Relaxed structures from a DFT study of Sn on Si's site in SiC (P63mc); 4H polytype, hexagonal (h) Si site, neutral

They can include metastable forms, forms that only their symmetry keeps from distorting, and reference structures, such as a clean host or a free molecule. Many lattices were held, and may come from another functional.

A supercell with the defect (36 C, 35 Si and 1 Sn atoms), relaxed in r2SCAN:
72
Lattice="9.228 0 0 4.614 7.9917 0 0 0 10.0714" pbc="T T T"
Si 9.229 5.327 0.004
Si 7.691 7.99 0.005
Si 10.766 7.99 0.005
C 1.69 2.75 1.822
C 7.539 2.75 1.822
C 4.615 7.816 1.822
C 3.074 0 1.893
C 6.155 0 1.893
C 4.615 2.664 1.885
C 3.078 5.326 1.885
C 6.151 5.326 1.885
C 9.229 5.324 1.893
Si 3.105 1.786 2.513
Si 6.124 1.786 2.514
Sn 9.229 1.775 2.531
Si 4.615 4.439 2.515
Si 7.667 4.458 2.513
Si 10.791 4.458 2.514
Si 6.158 7.072 2.514
Si 9.229 7.103 2.523
Si 12.3 7.072 2.513
C 3.072 1.777 4.412
C 6.157 1.777 4.412
C 4.615 4.439 4.409
C 7.691 4.434 4.412
C 10.767 4.434 4.412
C 6.149 7.105 4.412
C 9.229 7.103 4.416
C 12.309 7.105 4.412
C 9.229 1.775 4.62
Si 3.075 0 5.036
Si 6.154 0 5.036
Si 4.615 2.663 5.033
Si 3.077 5.326 5.033
Si 6.152 5.327 5.033
Si 9.229 5.325 5.036
Si 1.554 2.672 5.087
Si 7.675 2.672 5.087
Si 4.615 7.972 5.087
C 3.076 -0.001 6.924
C 6.153 -0.001 6.924
C 4.615 2.662 6.915
C 3.076 5.327 6.915
C 6.154 5.327 6.915
C 9.229 5.326 6.924
C 1.553 2.671 6.959
C 7.677 2.671 6.959
C 4.615 7.975 6.959
Si 1.542 0.885 7.567
Si 4.615 0.888 7.554
Si 7.687 0.885 7.567
Si 3.09 3.558 7.555
Si 6.14 3.558 7.555
Si 9.229 3.555 7.567
Si 4.615 6.2 7.555
Si 7.69 6.214 7.554
Si 10.768 6.214 7.554
C 4.615 0.888 9.449
C 3.094 3.561 9.428
C 6.135 3.561 9.428
C 4.615 6.194 9.428
C 7.69 6.214 9.449
C 10.768 6.214 9.449
C 1.54 0.886 9.457
C 7.69 0.886 9.457
C 9.229 3.552 9.457
Si 1.566 2.679 10.043
Si 7.663 2.679 10.043
Si 4.615 7.959 10.043
Si 4.615 2.666 10.069
Si 3.08 5.325 10.069
Si 6.15 5.325 10.069

A supercell with the defect (128 C, 127 Si and 1 Sn atoms), relaxed in r2SCAN:
256
Lattice="12.304 0 0 6.152 10.6556 0 0 0 20.1428" pbc="T T T"
Si 3.075 -0.001 -0.001
Si 6.151 0 -0.001
Si 9.227 -0.001 -0.001
Si 12.303 5.327 -0.001
Si 10.765 7.991 -0.001
Si 13.841 7.991 -0.001
C 1.696 2.756 1.818
C 10.606 2.759 1.818
C 6.154 10.468 1.819
C 3.073 0.001 1.89
C 6.152 0 1.888
C 9.231 0.002 1.89
C 4.638 2.667 1.882
C 7.665 2.667 1.882
C 3.091 5.347 1.882
C 6.152 5.328 1.882
C 9.212 5.347 1.882
C 12.304 5.325 1.89
C 4.605 7.968 1.882
C 7.699 7.968 1.882
C 10.766 7.991 1.888
C 13.842 7.992 1.888
Si 3.118 1.789 2.511
Si 6.152 1.778 2.517
Si 9.187 1.79 2.512
Sn 12.303 1.775 2.525
Si 4.62 4.444 2.515
Si 7.685 4.444 2.515
Si 10.736 4.471 2.512
Si 13.873 4.47 2.512
Si 6.153 7.098 2.515
Si 9.227 7.103 2.516
Si 12.305 7.105 2.519
Si 15.382 7.103 2.517
Si 7.702 9.726 2.512
Si 16.909 9.725 2.512
Si 10.767 9.768 2.519
Si 13.843 9.768 2.519
C 3.076 1.781 4.412
C 6.154 1.778 4.413
C 9.232 1.781 4.412
C 4.617 4.442 4.411
C 7.691 4.442 4.411
C 10.766 4.439 4.413
C 13.846 4.438 4.412
C 6.154 7.104 4.411
C 9.23 7.105 4.413
C 12.306 7.105 4.413
C 15.382 7.105 4.413
C 7.688 9.769 4.413
C 10.768 9.77 4.413
C 13.844 9.77 4.413
C 16.924 9.769 4.413
C 12.306 1.777 4.618
Si 3.076 0.002 5.035
Si 6.153 0.001 5.037
Si 9.231 0.002 5.035
Si 4.616 2.666 5.039
Si 7.69 2.667 5.039
Si 3.079 5.329 5.039
Si 6.153 5.329 5.037
Si 9.227 5.329 5.039
Si 12.305 5.327 5.035
Si 4.616 7.991 5.039
Si 7.69 7.991 5.039
Si 10.767 7.992 5.037
Si 13.843 7.992 5.037
Si 1.555 2.674 5.087
Si 10.75 2.675 5.087
Si 6.153 10.637 5.087
C 3.075 0.001 6.925
C 6.152 0 6.924
C 9.229 0.001 6.925
C 4.615 2.665 6.927
C 7.689 2.665 6.927
C 3.078 5.328 6.927
C 6.152 5.328 6.925
C 9.227 5.328 6.928
C 12.304 5.327 6.925
C 4.615 7.991 6.927
C 7.689 7.991 6.928
C 10.766 7.992 6.924
C 13.842 7.992 6.924
C 1.552 2.672 6.961
C 10.752 2.672 6.961
C 6.152 10.639 6.961
Si 1.54 0.886 7.57
Si 4.613 0.888 7.556
Si 7.689 0.888 7.556
Si 10.763 0.886 7.57
Si 3.083 3.556 7.573
Si 6.151 3.551 7.557
Si 9.219 3.556 7.573
Si 12.303 3.554 7.57
Si 4.613 6.215 7.557
Si 7.689 6.215 7.557
Si 10.765 6.215 7.556
Si 13.842 6.215 7.556
Si 6.151 8.869 7.573
Si 9.227 8.879 7.556
Si 12.303 8.879 7.555
Si 15.38 8.879 7.556
C 4.612 0.887 9.45
C 7.688 0.887 9.45
C 10.764 6.214 9.45
C 13.84 6.214 9.45
C 9.226 8.878 9.45
C 12.302 8.878 9.448
C 15.378 8.878 9.45
C 1.537 0.886 9.459
C 10.763 0.886 9.459
C 3.079 3.553 9.461
C 6.15 3.55 9.45
C 9.221 3.553 9.461
C 12.302 3.551 9.459
C 4.612 6.214 9.45
C 7.688 6.214 9.45
C 6.15 8.872 9.461
Si 1.539 2.664 10.078
Si 4.615 2.663 10.077
Si 7.687 2.663 10.077
Si 10.763 2.664 10.078
Si 3.076 5.329 10.077
Si 6.151 5.327 10.073
Si 9.226 5.329 10.077
Si 12.303 5.328 10.076
Si 4.612 7.989 10.077
Si 7.69 7.989 10.077
Si 10.765 7.991 10.072
Si 13.841 7.991 10.072
Si 6.151 10.653 10.078
Si 9.228 10.654 10.076
Si 12.303 10.654 10.072
Si 15.378 10.654 10.076
C 0 -0.001 11.963
C 3.077 -0.001 11.961
C 6.152 -0.001 11.959
C 9.227 -0.001 11.962
C 1.538 2.664 11.963
C 4.615 2.663 11.962
C 7.689 2.663 11.962
C 10.765 2.664 11.963
C 6.152 5.328 11.959
C 9.228 5.329 11.962
C 12.304 5.329 11.962
C 15.379 5.329 11.962
C 4.612 7.991 11.962
C 7.691 7.991 11.962
C 10.766 7.992 11.959
C 13.841 7.992 11.959
Si 3.077 1.776 12.591
Si 6.153 1.775 12.59
Si 9.228 1.776 12.591
Si 12.305 1.777 12.592
Si 4.615 4.44 12.589
Si 7.691 4.44 12.589
Si 10.767 4.441 12.591
Si 13.842 4.441 12.591
Si 6.153 7.104 12.589
Si 9.23 7.105 12.59
Si 12.305 7.105 12.591
Si 15.379 7.105 12.59
Si 7.691 9.768 12.591
Si 10.767 9.768 12.591
Si 13.842 9.768 12.591
Si 16.918 9.768 12.591
C 3.078 1.777 14.483
C 6.154 1.775 14.48
C 9.23 1.777 14.483
C 12.306 1.778 14.484
C 4.616 4.441 14.481
C 7.692 4.441 14.481
C 10.768 4.442 14.483
C 13.843 4.442 14.483
C 6.154 7.106 14.481
C 9.232 7.107 14.48
C 12.306 7.106 14.483
C 15.38 7.107 14.48
C 7.692 9.77 14.483
C 10.768 9.769 14.483
C 13.844 9.769 14.484
C 16.92 9.77 14.483
Si 0.001 0.001 15.105
Si 3.077 0.001 15.106
Si 6.153 0 15.107
Si 9.229 0.001 15.106
Si 1.539 2.665 15.105
Si 4.616 2.663 15.101
Si 7.689 2.663 15.101
Si 10.767 2.665 15.105
Si 3.077 5.331 15.101
Si 6.153 5.329 15.102
Si 9.229 5.331 15.101
Si 12.305 5.329 15.106
Si 4.613 7.992 15.101
Si 7.693 7.992 15.101
Si 10.767 7.993 15.107
Si 13.843 7.993 15.107
C 3.077 0 16.993
C 6.152 0 16.994
C 9.228 0 16.993
C 1.54 2.665 16.992
C 4.617 2.662 16.985
C 7.687 2.662 16.985
C 10.765 2.665 16.992
C 6.152 5.328 16.988
C 9.228 5.332 16.985
C 12.304 5.329 16.993
C 15.38 5.332 16.985
C 7.693 7.99 16.985
C 10.767 7.992 16.994
C 13.842 7.992 16.994
C 16.915 7.99 16.985
C 6.152 10.654 16.992
Si 1.538 0.887 17.622
Si 4.614 0.888 17.623
Si 7.689 0.888 17.623
Si 10.765 0.887 17.622
Si 3.084 3.556 17.608
Si 6.151 3.552 17.617
Si 9.219 3.556 17.608
Si 12.303 3.552 17.622
Si 4.614 6.215 17.617
Si 7.689 6.215 17.617
Si 10.765 6.215 17.623
Si 13.842 6.215 17.623
Si 6.151 8.869 17.608
Si 9.227 8.879 17.623
Si 12.303 8.879 17.625
Si 15.38 8.879 17.623
C 1.536 0.886 19.517
C 4.612 0.887 19.517
C 7.688 0.887 19.517
C 10.765 0.887 19.518
C 12.302 3.55 19.517
C 3.093 3.561 19.489
C 6.15 3.552 19.509
C 9.207 3.561 19.489
C 4.613 6.213 19.509
C 7.686 6.213 19.509
C 10.763 6.214 19.517
C 13.841 6.214 19.517
C 6.15 8.855 19.489
C 9.225 8.877 19.517
C 12.302 8.878 19.519
C 15.379 8.877 19.517
Si 1.566 2.68 20.108
Si 4.619 2.666 20.135
Si 7.683 2.666 20.135
Si 10.736 2.681 20.108
Si 3.08 5.33 20.135
Si 6.151 5.327 20.135
Si 9.221 5.33 20.135
Si 4.613 7.984 20.135
Si 7.689 7.984 20.135
Si 6.152 10.62 20.108

A supercell with the defect (36 C, 35 Si and 1 Sn atoms), relaxed in HSE06 with r2SCAN's correction to the forces for the k-mesh:
72
Lattice="9.2062 0 0 4.6031 7.9728 0 0 0 10.0483" pbc="T T T"
Si 9.203 5.314 0.003
Si 7.669 7.97 0.003
Si 10.736 7.97 0.003
C 1.683 2.743 1.817
C 7.523 2.742 1.817
C 4.603 7.8 1.817
C 3.066 0.001 1.888
C 6.139 0.001 1.888
C 4.603 2.659 1.879
C 3.07 5.314 1.879
C 6.136 5.314 1.879
C 9.206 5.312 1.888
Si 3.1 1.784 2.507
Si 6.111 1.784 2.507
Sn 9.209 1.774 2.523
Si 4.606 4.431 2.508
Si 7.651 4.45 2.507
Si 10.766 4.451 2.507
Si 6.145 7.058 2.507
Si 9.208 7.088 2.516
Si 12.272 7.059 2.507
C 3.07 1.78 4.4
C 6.148 1.78 4.4
C 4.609 4.435 4.397
C 7.678 4.43 4.4
C 10.746 4.43 4.4
C 6.139 7.095 4.4
C 9.212 7.093 4.404
C 12.285 7.095 4.4
C 9.212 1.778 4.605
Si 3.07 0.004 5.022
Si 6.142 0.004 5.022
Si 4.606 2.661 5.019
Si 3.072 5.318 5.019
Si 6.14 5.318 5.019
Si 9.209 5.316 5.022
Si 1.553 2.67 5.074
Si 7.659 2.67 5.074
Si 4.606 7.958 5.074
C 3.069 0 6.907
C 6.139 0 6.907
C 1.549 2.665 6.942
C 4.604 2.656 6.898
C 7.659 2.665 6.942
C 6.139 5.316 6.898
C 9.207 5.314 6.907
C 12.274 5.316 6.898
C 4.604 7.957 6.942
Si 1.536 0.882 7.548
Si 4.601 0.884 7.535
Si 7.666 0.881 7.548
Si 3.08 3.549 7.536
Si 6.122 3.549 7.536
Si 9.204 3.545 7.548
Si 4.601 6.183 7.536
Si 7.669 6.198 7.535
Si 10.739 6.198 7.535
C 1.529 0.88 9.433
C 4.597 0.882 9.426
C 7.665 0.88 9.433
C 3.08 3.549 9.405
C 6.113 3.548 9.405
C 9.2 3.539 9.434
C 4.597 6.175 9.405
C 7.665 6.195 9.426
C 10.735 6.195 9.426
Si 1.559 2.671 10.018
Si 4.6 2.659 10.045
Si 7.641 2.671 10.018
Si 3.068 5.311 10.045
Si 6.131 5.311 10.045
Si 4.6 7.939 10.018

A supercell with the defect (36 C, 35 Si and 1 Sn atoms), relaxed in PBEsol with r2SCAN's correction to the forces for the k-mesh:
72
Lattice="9.2371 0 0 4.6185 7.9995 0 0 0 10.0796" pbc="T T T"
Si 9.233 5.331 0.003
Si 7.694 7.997 0.003
Si 10.772 7.997 0.003
C 1.689 2.752 1.822
C 7.548 2.752 1.822
C 4.619 7.825 1.822
C 3.077 0 1.894
C 6.16 0.001 1.894
C 4.618 2.667 1.885
C 3.08 5.331 1.885
C 6.156 5.331 1.885
C 9.237 5.33 1.894
Si 3.11 1.788 2.515
Si 6.132 1.789 2.515
Sn 9.24 1.779 2.532
Si 4.621 4.446 2.515
Si 7.678 4.466 2.515
Si 10.801 4.466 2.515
Si 6.167 7.083 2.515
Si 9.24 7.112 2.524
Si 12.313 7.083 2.515
C 3.081 1.786 4.414
C 6.169 1.786 4.414
C 7.704 4.445 4.414
C 10.783 4.446 4.414
C 4.625 4.45 4.411
C 6.16 7.12 4.414
C 9.243 7.117 4.418
C 12.327 7.12 4.414
C 9.243 1.784 4.621
Si 3.08 0.005 5.038
Si 6.163 0.005 5.038
Si 4.622 2.67 5.034
Si 3.082 5.337 5.034
Si 6.161 5.337 5.034
Si 9.24 5.335 5.038
Si 1.559 2.68 5.089
Si 7.684 2.68 5.089
Si 4.622 7.983 5.089
C 3.079 0 6.929
C 6.159 0 6.929
C 4.619 2.664 6.919
C 6.16 5.334 6.919
C 9.238 5.332 6.929
C 12.315 5.334 6.919
C 1.554 2.674 6.964
C 7.684 2.674 6.964
C 4.619 7.983 6.964
Si 1.541 0.884 7.571
Si 4.616 0.887 7.559
Si 7.692 0.884 7.571
Si 3.091 3.561 7.559
Si 6.142 3.561 7.559
Si 9.235 3.557 7.571
Si 4.617 6.203 7.559
Si 7.695 6.219 7.559
Si 10.775 6.219 7.559
C 3.09 3.561 9.435
C 6.133 3.56 9.435
C 4.612 6.195 9.435
C 1.534 0.883 9.463
C 4.612 0.884 9.455
C 7.69 0.883 9.463
C 9.23 3.551 9.463
C 7.69 6.216 9.455
C 10.771 6.216 9.455
Si 1.562 2.68 10.048
Si 7.667 2.68 10.048
Si 4.615 7.966 10.048
Si 4.615 2.667 10.077
Si 3.078 5.329 10.077
Si 6.151 5.329 10.077
